Relaxed structures from a DFT study of CH3N(CH2)CH3 adsorbed on Al-terminated γ-TiAl(110)

They can include metastable forms and reference structures, such as a clean host or a free molecule. Learned potentials proposed many of the starting structures, and made any amorphous part.

A slab (Al48C3H8NTi36), relaxed in rev-vdW-DF2 with the first 48 atoms held:
96
Lattice="12.1905 0 0 -4.0635 11.2331 0 0 0 25" pbc="T T F"
Al 0 1.404 6
Al 4.064 1.404 6
Al 8.127 1.404 6
Al 0 4.212 6
Al 4.064 4.212 6
Al 8.127 4.212 6
Al 0 7.021 6
Al 4.064 7.021 6
Al 8.127 7.021 6
Al 0 9.829 6
Al 4.064 9.829 6
Al 8.127 9.829 6
Ti 2.032 0 7.404
Ti 6.095 0 7.404
Ti 10.159 0 7.404
Ti 2.032 2.808 7.404
Ti 6.095 2.808 7.404
Ti 10.159 2.808 7.404
Ti -2.032 5.617 7.404
Ti 2.032 5.617 7.404
Ti 6.095 5.617 7.404
Ti -2.032 8.425 7.404
Ti 2.032 8.425 7.404
Ti 6.095 8.425 7.404
Al 0 1.404 8.808
Al 4.064 1.404 8.808
Al 8.127 1.404 8.808
Al 0 4.212 8.808
Al 4.064 4.212 8.808
Al 8.127 4.212 8.808
Al 0 7.021 8.808
Al 4.064 7.021 8.808
Al 8.127 7.021 8.808
Al 0 9.829 8.808
Al 4.064 9.829 8.808
Al 8.127 9.829 8.808
Ti 2.032 0 10.212
Ti 6.095 0 10.212
Ti 10.159 0 10.212
Ti 2.032 2.808 10.212
Ti 6.095 2.808 10.212
Ti 10.159 2.808 10.212
Ti -2.032 5.617 10.212
Ti 2.032 5.617 10.212
Ti 6.095 5.617 10.212
Ti -2.032 8.425 10.212
Ti 2.032 8.425 10.212
Ti 6.095 8.425 10.212
Al 0.003 1.405 11.634
Al 4.066 1.407 11.644
Al 8.128 1.405 11.63
Al -0.001 4.21 11.634
Al 4.063 4.218 11.633
Al 8.129 4.213 11.632
Al -0.002 7.019 11.634
Al 4.062 7.025 11.633
Al 8.127 7.024 11.634
Al -0.001 9.819 11.625
Al 4.063 9.83 11.63
Al 8.127 9.83 11.63
Ti 6.093 2.82 13.033
Ti 10.161 2.807 13.05
Ti 2.03 5.62 13.038
Ti 6.101 5.624 13.04
Ti 10.15 5.614 13.044
Ti 6.093 8.43 13.046
Ti -2.026 11.227 13.024
Ti 2.04 11.225 13.007
Ti 10.162 0.003 13.054
Ti 2.041 2.816 13.054
Ti -2.025 8.426 13.054
Ti 2.022 8.427 13.055
Al 0.024 1.404 14.369
Al 8.095 1.405 14.361
Al 0.002 4.213 14.363
Al 4.065 4.228 14.358
Al 8.12 4.209 14.363
Al -0.003 7.005 14.354
Al 4.064 7.025 14.363
Al 8.125 7.024 14.364
Al 4.048 9.837 14.364
Al 8.134 9.83 14.352
Al -0.013 9.787 14.489
Al 4.02 1.446 14.554
C 4.439 0.624 16.395
H 5.532 0.705 16.5
N 0.015 10.392 16.479
H -2.044 10.86 16.515
H 1.982 9.701 16.826
H -1.648 9.198 17.039
C -1.329 10.249 17.082
H 3.979 1.154 17.249
H 0.693 8.579 17.346
C 0.993 9.637 17.297
H -1.302 10.591 18.131
H 1.036 10.059 18.315

A slab (Al48C3H8NTi36), relaxed in rev-vdW-DF2 with the first 48 atoms held:
96
Lattice="12.1905 0 0 -4.0635 11.2331 0 0 0 25" pbc="T T F"
Al 0 1.404 6
Al 4.064 1.404 6
Al 8.127 1.404 6
Al 0 4.212 6
Al 4.064 4.212 6
Al 8.127 4.212 6
Al 0 7.021 6
Al 4.064 7.021 6
Al 8.127 7.021 6
Al 0 9.829 6
Al 4.064 9.829 6
Al 8.127 9.829 6
Ti 2.032 0 7.404
Ti 6.095 0 7.404
Ti 10.159 0 7.404
Ti 2.032 2.808 7.404
Ti 6.095 2.808 7.404
Ti 10.159 2.808 7.404
Ti -2.032 5.617 7.404
Ti 2.032 5.617 7.404
Ti 6.095 5.617 7.404
Ti -2.032 8.425 7.404
Ti 2.032 8.425 7.404
Ti 6.095 8.425 7.404
Al 0 1.404 8.808
Al 4.064 1.404 8.808
Al 8.127 1.404 8.808
Al 0 4.212 8.808
Al 4.064 4.212 8.808
Al 8.127 4.212 8.808
Al 0 7.021 8.808
Al 4.064 7.021 8.808
Al 8.127 7.021 8.808
Al 0 9.829 8.808
Al 4.064 9.829 8.808
Al 8.127 9.829 8.808
Ti 2.032 0 10.212
Ti 6.095 0 10.212
Ti 10.159 0 10.212
Ti 2.032 2.808 10.212
Ti 6.095 2.808 10.212
Ti 10.159 2.808 10.212
Ti -2.032 5.617 10.212
Ti 2.032 5.617 10.212
Ti 6.095 5.617 10.212
Ti -2.032 8.425 10.212
Ti 2.032 8.425 10.212
Ti 6.095 8.425 10.212
Al 0.002 1.377 11.603
Al 4.066 1.411 11.627
Al 0.029 4.213 11.594
Al 4.051 4.211 11.643
Al 0.016 7.046 11.604
Al 4.067 7.02 11.626
Al 4.071 9.85 11.64
Al 8.105 9.784 11.628
Al 0.002 9.854 11.628
Al 8.124 1.447 11.665
Al 8.118 4.212 11.674
Al 8.106 6.97 11.667
Ti 2.01 2.772 12.995
Ti 10.311 2.814 13.03
Ti -1.871 5.612 13.034
Ti 2.02 5.652 12.992
Ti -2.022 8.388 13.032
Ti 2.021 8.502 12.999
Ti -2.099 11.18 12.998
Ti 6.119 11.225 13.039
Ti 6.112 0.1 13.083
Ti 6.073 8.343 13.085
Ti 5.949 2.898 13.296
Ti 5.935 5.525 13.298
Al 3.913 1.332 14.315
Al 8.351 4.215 14.297
Al 8.183 6.947 14.35
Al 3.916 7.096 14.328
Al -0.017 9.848 14.335
Al 0.036 1.366 14.363
Al 8.211 1.469 14.356
Al 0.094 4.214 14.376
Al 0.062 7.063 14.356
Al 8.118 9.764 14.358
Al 4.057 9.869 14.357
Al 3.624 4.209 14.59
C 5.629 4.21 15.504
H 6.226 3.314 15.756
H 6.225 5.103 15.763
N 4.386 4.205 16.424
H 4.467 2.101 16.669
H 4.452 6.308 16.676
C 4.322 3.006 17.279
C 4.314 5.4 17.283
H 3.337 2.954 17.764
H 3.33 5.443 17.769
H 5.117 3.042 18.043
H 5.111 5.367 18.047
